Relaxed structures from a DFT study of cyclo[CCHCHCHCH] adsorbed on Si-terminated C49-TiSi2(021) (axes a < c < b)

They can include metastable forms and reference structures, such as a clean host or a free molecule. Learned potentials proposed many of the starting structures, and made any amorphous part.

A slab (C5H4Si60Ti30), relaxed in rev-vdW-DF2 with the first 50 atoms held:
99
Lattice="11.7086 0 0 -1.6479 11.592 0 0 0 25" pbc="T T F"
Si 1.822 2.099 6
Si 10.859 4.418 6
Si 8.188 6.736 6
Si 5.517 9.055 6
Si 2.845 11.373 6
Si 8.806 2.053 6.371
Si 6.135 4.371 6.371
Si 3.464 6.689 6.371
Si 0.793 9.008 6.371
Si 9.83 11.326 6.371
Ti 7.108 0.096 7.026
Ti 4.437 2.414 7.026
Ti 1.766 4.732 7.026
Ti -0.906 7.051 7.026
Ti 8.132 9.369 7.026
Ti 11.299 2.226 7.299
Ti 8.627 4.544 7.299
Ti 5.956 6.863 7.299
Ti 3.285 9.181 7.299
Ti 0.614 11.499 7.299
Si 9.6 0.269 7.954
Si 6.929 2.587 7.954
Si 4.258 4.906 7.954
Si 1.586 7.224 7.954
Si -1.085 9.543 7.954
Si 4.876 0.222 8.325
Si 2.205 2.541 8.325
Si -0.466 4.859 8.325
Si 8.571 7.177 8.325
Si 5.9 9.496 8.325
Si 0.732 0.844 9.162
Si 9.77 3.162 9.162
Si 7.098 5.481 9.162
Si 4.427 7.799 9.162
Si 1.756 10.117 9.162
Si 7.717 0.797 9.533
Si 5.045 3.115 9.533
Si 2.374 5.434 9.533
Si -0.297 7.752 9.533
Si 8.74 10.07 9.533
Ti 3.347 1.158 10.188
Ti 0.676 3.477 10.188
Ti 9.713 5.795 10.188
Ti 7.042 8.114 10.188
Ti 4.371 10.432 10.188
Ti 10.209 0.97 10.46
Ti 7.538 3.289 10.46
Ti 4.866 5.607 10.46
Ti 2.195 7.926 10.46
Ti -0.476 10.244 10.46
Si 5.836 1.343 11.145
Si 3.19 3.642 11.123
Si 0.486 5.989 11.122
Si 9.546 8.285 11.145
Si 6.868 10.612 11.137
Si 1.128 1.274 11.474
Si 10.14 3.615 11.474
Si 7.519 5.963 11.508
Si 4.847 8.283 11.53
Si 2.174 10.602 11.508
Si 8.675 1.931 12.316
Si 6.051 4.274 12.316
Si 0.708 8.911 12.316
Si 9.728 11.179 12.315
Si 3.394 6.609 12.365
Si 1.247 4.135 12.705
Si 7.635 8.787 12.818
Si 4.954 11.114 12.818
Si 3.928 1.851 12.888
Si 10.316 6.468 12.886
Ti 11.194 2.106 13.209
Ti 8.588 4.497 13.331
Ti 0.572 11.454 13.331
Ti 5.944 6.811 13.358
Ti 3.235 9.161 13.358
Ti 6.453 2.072 13.613
Ti 3.786 4.395 13.559
Ti 1.147 6.687 13.559
Ti 10.181 8.999 13.613
Ti 7.5 11.34 13.614
Si 1.913 2.378 14.282
Si -0.586 4.55 14.283
Si 4.801 0.124 14.376
Si 8.484 7.089 14.375
Si 5.864 9.454 14.386
Si 8.908 2.186 14.63
Si 6.247 4.496 14.624
Si 0.902 9.136 14.623
Si 9.947 11.445 14.63
Si 3.705 6.965 14.767
C 2.55 5.636 15.465
C 1.121 5.776 15.643
C 2.884 4.244 15.65
C 1.651 3.415 15.92
C 0.473 4.439 15.919
H 3.859 3.936 16.044
H 0.69 6.695 16.053
H 1.678 2.791 16.826
H -0.145 4.381 16.827

A slab (C5H4Si60Ti30), relaxed in rev-vdW-DF2 with the first 50 atoms held:
99
Lattice="11.7086 0 0 -1.6479 11.592 0 0 0 25" pbc="T T F"
Si 1.822 2.099 6
Si 10.859 4.418 6
Si 8.188 6.736 6
Si 5.517 9.055 6
Si 2.845 11.373 6
Si 8.806 2.053 6.371
Si 6.135 4.371 6.371
Si 3.464 6.689 6.371
Si 0.793 9.008 6.371
Si 9.83 11.326 6.371
Ti 7.108 0.096 7.026
Ti 4.437 2.414 7.026
Ti 1.766 4.732 7.026
Ti -0.906 7.051 7.026
Ti 8.132 9.369 7.026
Ti 11.299 2.226 7.299
Ti 8.627 4.544 7.299
Ti 5.956 6.863 7.299
Ti 3.285 9.181 7.299
Ti 0.614 11.499 7.299
Si 9.6 0.269 7.954
Si 6.929 2.587 7.954
Si 4.258 4.906 7.954
Si 1.586 7.224 7.954
Si -1.085 9.543 7.954
Si 4.876 0.222 8.325
Si 2.205 2.541 8.325
Si -0.466 4.859 8.325
Si 8.571 7.177 8.325
Si 5.9 9.496 8.325
Si 0.732 0.844 9.162
Si 9.77 3.162 9.162
Si 7.098 5.481 9.162
Si 4.427 7.799 9.162
Si 1.756 10.117 9.162
Si 7.717 0.797 9.533
Si 5.045 3.115 9.533
Si 2.374 5.434 9.533
Si -0.297 7.752 9.533
Si 8.74 10.07 9.533
Ti 3.347 1.158 10.188
Ti 0.676 3.477 10.188
Ti 9.713 5.795 10.188
Ti 7.042 8.114 10.188
Ti 4.371 10.432 10.188
Ti 10.209 0.97 10.46
Ti 7.538 3.289 10.46
Ti 4.866 5.607 10.46
Ti 2.195 7.926 10.46
Ti -0.476 10.244 10.46
Si 9.533 8.296 11.131
Si 6.872 10.605 11.131
Si 5.818 1.346 11.15
Si 3.187 3.673 11.187
Si 0.514 5.95 11.15
Si 1.11 1.278 11.48
Si 10.163 3.656 11.487
Si 7.482 5.933 11.501
Si 4.821 8.243 11.501
Si 2.19 10.576 11.486
Si 8.674 1.943 12.306
Si 5.931 4.271 12.35
Si 3.394 6.473 12.35
Si 0.703 8.861 12.306
Si 9.731 11.213 12.355
Si 10.288 6.49 12.765
Si 7.629 8.79 12.815
Si 4.978 11.099 12.765
Si 3.875 1.86 12.911
Si 1.296 4.098 12.912
Ti 11.163 2.212 13.273
Ti 8.582 4.497 13.308
Ti 5.904 6.803 13.334
Ti 3.244 9.13 13.308
Ti 0.619 11.363 13.273
Ti 6.45 2.049 13.605
Ti 1.121 6.675 13.604
Ti 10.169 9.028 13.611
Ti 7.507 11.338 13.611
Si 4.83 0.038 14.283
Si -0.641 4.788 14.284
Si 8.518 7.091 14.36
Si 5.822 9.431 14.36
Si 1.697 1.954 14.457
Ti 3.732 4.304 14.524
Si 8.864 2.148 14.618
Si 6.316 4.507 14.633
Si 3.573 6.889 14.633
Si 0.88 9.078 14.618
Si 10.023 11.548 14.677
C 2.506 2.883 15.854
H 4.464 1.812 16.117
H 1.155 4.66 16.116
C 3.868 2.71 16.262
C 2.132 4.205 16.261
C 4.32 3.904 16.869
C 3.245 4.83 16.869
H 5.299 4.067 17.312
H 3.259 5.822 17.312

A slab (C5H4Si60Ti30), relaxed in rev-vdW-DF2 with the first 50 atoms held:
99
Lattice="11.7086 0 0 -1.6479 11.592 0 0 0 25" pbc="T T F"
Si 1.822 2.099 6
Si 10.859 4.418 6
Si 8.188 6.736 6
Si 5.517 9.055 6
Si 2.845 11.373 6
Si 8.806 2.053 6.371
Si 6.135 4.371 6.371
Si 3.464 6.689 6.371
Si 0.793 9.008 6.371
Si 9.83 11.326 6.371
Ti 7.108 0.096 7.026
Ti 4.437 2.414 7.026
Ti 1.766 4.732 7.026
Ti -0.906 7.051 7.026
Ti 8.132 9.369 7.026
Ti 11.299 2.226 7.299
Ti 8.627 4.544 7.299
Ti 5.956 6.863 7.299
Ti 3.285 9.181 7.299
Ti 0.614 11.499 7.299
Si 9.6 0.269 7.954
Si 6.929 2.587 7.954
Si 4.258 4.906 7.954
Si 1.586 7.224 7.954
Si -1.085 9.543 7.954
Si 4.876 0.222 8.325
Si 2.205 2.541 8.325
Si -0.466 4.859 8.325
Si 8.571 7.177 8.325
Si 5.9 9.496 8.325
Si 0.732 0.844 9.162
Si 9.77 3.162 9.162
Si 7.098 5.481 9.162
Si 4.427 7.799 9.162
Si 1.756 10.117 9.162
Si 7.717 0.797 9.533
Si 5.045 3.115 9.533
Si 2.374 5.434 9.533
Si -0.297 7.752 9.533
Si 8.74 10.07 9.533
Ti 3.347 1.158 10.188
Ti 0.676 3.477 10.188
Ti 9.713 5.795 10.188
Ti 7.042 8.114 10.188
Ti 4.371 10.432 10.188
Ti 10.209 0.97 10.46
Ti 7.538 3.289 10.46
Ti 4.866 5.607 10.46
Ti 2.195 7.926 10.46
Ti -0.476 10.244 10.46
Si 5.834 1.344 11.103
Si 3.171 3.656 11.137
Si 0.501 5.971 11.139
Si 9.546 8.288 11.128
Si 6.882 10.609 11.117
Si 1.143 1.309 11.525
Si 10.186 3.639 11.534
Si 7.518 5.959 11.498
Si 4.829 8.261 11.502
Si 2.136 10.569 11.498
Si 8.723 1.948 12.327
Si 6.046 4.278 12.311
Si 3.362 6.571 12.319
Si 0.689 8.896 12.339
Si 9.723 11.223 12.347
Si 4.947 11.079 12.683
Si 3.951 1.843 12.835
Si 1.249 4.139 12.822
Si 10.294 6.46 12.815
Si 7.646 8.776 12.775
Ti 8.557 4.519 13.341
Ti 5.917 6.799 13.302
Ti 3.25 9.122 13.347
Ti 11.254 2.163 13.374
Ti 0.579 11.461 13.395
Ti 6.515 2.034 13.522
Ti 3.805 4.367 13.606
Ti 1.117 6.689 13.615
Ti 10.151 9.007 13.611
Ti 7.402 11.348 13.604
Si 5.794 9.274 14.244
Si 4.858 0.061 14.343
Si 2.132 2.45 14.374
Si -0.542 4.78 14.392
Si 8.48 7.091 14.358
Si 6.22 4.475 14.624
Si 3.549 6.774 14.635
Si 0.868 9.095 14.662
Si 9.869 11.418 14.665
Si 8.954 2.367 14.761
C 7.588 0.767 15.348
H 6.266 11.254 15.269
C 6.12 0.929 15.469
C 8.227 1.563 16.466
C 5.928 1.837 16.573
H 4.947 2.193 16.891
H 9.086 1.152 17.008
C 7.127 2.184 17.166
H 7.237 2.845 18.024

A slab (C5H4Si60Ti30), relaxed in rev-vdW-DF2 with the first 50 atoms held:
99
Lattice="11.7086 0 0 -1.6479 11.592 0 0 0 25" pbc="T T F"
Si 1.822 2.099 6
Si 10.859 4.418 6
Si 8.188 6.736 6
Si 5.517 9.055 6
Si 2.845 11.373 6
Si 8.806 2.053 6.371
Si 6.135 4.371 6.371
Si 3.464 6.689 6.371
Si 0.793 9.008 6.371
Si 9.83 11.326 6.371
Ti 7.108 0.096 7.026
Ti 4.437 2.414 7.026
Ti 1.766 4.732 7.026
Ti -0.906 7.051 7.026
Ti 8.132 9.369 7.026
Ti 11.299 2.226 7.299
Ti 8.627 4.544 7.299
Ti 5.956 6.863 7.299
Ti 3.285 9.181 7.299
Ti 0.614 11.499 7.299
Si 9.6 0.269 7.954
Si 6.929 2.587 7.954
Si 4.258 4.906 7.954
Si 1.586 7.224 7.954
Si -1.085 9.543 7.954
Si 4.876 0.222 8.325
Si 2.205 2.541 8.325
Si -0.466 4.859 8.325
Si 8.571 7.177 8.325
Si 5.9 9.496 8.325
Si 0.732 0.844 9.162
Si 9.77 3.162 9.162
Si 7.098 5.481 9.162
Si 4.427 7.799 9.162
Si 1.756 10.117 9.162
Si 7.717 0.797 9.533
Si 5.045 3.115 9.533
Si 2.374 5.434 9.533
Si -0.297 7.752 9.533
Si 8.74 10.07 9.533
Ti 3.347 1.158 10.188
Ti 0.676 3.477 10.188
Ti 9.713 5.795 10.188
Ti 7.042 8.114 10.188
Ti 4.371 10.432 10.188
Ti 10.209 0.97 10.46
Ti 7.538 3.289 10.46
Ti 4.866 5.607 10.46
Ti 2.195 7.926 10.46
Ti -0.476 10.244 10.46
Si 5.845 1.337 11.133
Si 0.501 5.975 11.133
Si 9.533 8.296 11.13
Si 6.871 10.606 11.13
Si 3.179 3.662 11.159
Si 1.116 1.286 11.486
Si 10.177 3.637 11.505
Si 7.506 5.956 11.507
Si 4.84 8.27 11.507
Si 2.169 10.588 11.505
Si 8.704 1.94 12.32
Si 6.028 4.27 12.34
Si 3.379 6.569 12.34
Si 0.696 8.89 12.32
Si 9.726 11.206 12.331
Si 3.932 1.814 12.819
Si 1.243 4.148 12.82
Si 10.279 6.478 12.78
Si 7.617 8.776 12.812
Si 4.967 11.088 12.78
Ti 11.23 2.173 13.324
Ti 8.58 4.49 13.315
Ti 5.906 6.805 13.329
Ti 3.237 9.126 13.315
Ti 0.571 11.425 13.324
Ti 6.468 2.039 13.606
Ti 1.109 6.69 13.606
Ti 10.152 9.005 13.611
Ti 7.487 11.318 13.611
Ti 3.767 4.34 13.778
Si 4.829 0.06 14.328
Si 2.006 2.312 14.317
Si -0.62 4.789 14.328
Si 8.494 7.078 14.367
Si 5.812 9.405 14.367
Si 8.887 2.146 14.637
Si 6.256 4.482 14.648
Si 3.558 6.824 14.647
Si 0.874 9.101 14.637
Si 9.919 11.428 14.65
C 2.862 3.297 15.641
H 4.637 1.999 16.181
H 1.331 4.876 16.179
C 3.975 2.818 16.45
C 2.234 4.335 16.448
C 4.008 3.536 17.643
C 2.94 4.467 17.642
H 4.741 3.405 18.437
H 2.708 5.176 18.435

A slab (C5H4Si60Ti30), relaxed in rev-vdW-DF2 with the first 50 atoms held:
99
Lattice="11.7086 0 0 -1.6479 11.592 0 0 0 25" pbc="T T F"
Si 1.822 2.099 6
Si 10.859 4.418 6
Si 8.188 6.736 6
Si 5.517 9.055 6
Si 2.845 11.373 6
Si 8.806 2.053 6.371
Si 6.135 4.371 6.371
Si 3.464 6.689 6.371
Si 0.793 9.008 6.371
Si 9.83 11.326 6.371
Ti 7.108 0.096 7.026
Ti 4.437 2.414 7.026
Ti 1.766 4.732 7.026
Ti -0.906 7.051 7.026
Ti 8.132 9.369 7.026
Ti 11.299 2.226 7.299
Ti 8.627 4.544 7.299
Ti 5.956 6.863 7.299
Ti 3.285 9.181 7.299
Ti 0.614 11.499 7.299
Si 9.6 0.269 7.954
Si 6.929 2.587 7.954
Si 4.258 4.906 7.954
Si 1.586 7.224 7.954
Si -1.085 9.543 7.954
Si 4.876 0.222 8.325
Si 2.205 2.541 8.325
Si -0.466 4.859 8.325
Si 8.571 7.177 8.325
Si 5.9 9.496 8.325
Si 0.732 0.844 9.162
Si 9.77 3.162 9.162
Si 7.098 5.481 9.162
Si 4.427 7.799 9.162
Si 1.756 10.117 9.162
Si 7.717 0.797 9.533
Si 5.045 3.115 9.533
Si 2.374 5.434 9.533
Si -0.297 7.752 9.533
Si 8.74 10.07 9.533
Ti 3.347 1.158 10.188
Ti 0.676 3.477 10.188
Ti 9.713 5.795 10.188
Ti 7.042 8.114 10.188
Ti 4.371 10.432 10.188
Ti 10.209 0.97 10.46
Ti 7.538 3.289 10.46
Ti 4.866 5.607 10.46
Ti 2.195 7.926 10.46
Ti -0.476 10.244 10.46
Si 5.851 1.34 11.122
Si 3.166 3.66 11.135
Si 0.502 5.967 11.14
Si 9.538 8.289 11.138
Si 6.885 10.604 11.121
Si 1.142 1.304 11.512
Si 10.191 3.637 11.517
Si 7.519 5.963 11.514
Si 4.842 8.272 11.51
Si 2.128 10.56 11.488
Si 8.719 1.95 12.327
Si 6.045 4.275 12.317
Si 3.376 6.579 12.322
Si 0.687 8.885 12.331
Si 9.732 11.215 12.312
Si 3.923 1.858 12.731
Si 1.26 4.187 12.789
Si 10.299 6.453 12.819
Si 7.622 8.775 12.82
Si 5.015 11.091 12.802
Ti 8.584 4.493 13.335
Ti 5.919 6.813 13.34
Ti 3.239 9.122 13.336
Ti 11.28 2.18 13.371
Ti 0.564 11.449 13.391
Ti 6.465 2.068 13.557
Ti 3.794 4.373 13.593
Ti 1.129 6.685 13.612
Ti 10.159 9.005 13.611
Ti 7.478 11.329 13.607
Si 4.737 0.025 14.132
Si 2.188 2.367 14.425
Si -0.516 4.749 14.367
Si 8.499 7.073 14.361
Si 5.82 9.392 14.372
Si 8.884 2.155 14.642
Si 6.207 4.479 14.631
Si 3.554 6.786 14.639
Si 9.863 11.422 14.619
Si 0.887 9.088 14.652
C 2.998 1.106 15.625
C 4.494 0.96 15.855
H 5.095 1.884 15.914
C 2.409 0.203 16.522
H 1.336 0.074 16.66
C 2.995 11.572 16.935
C 1.755 11.116 17.301
H 3.956 11.257 17.341
H 1.545 10.355 18.05
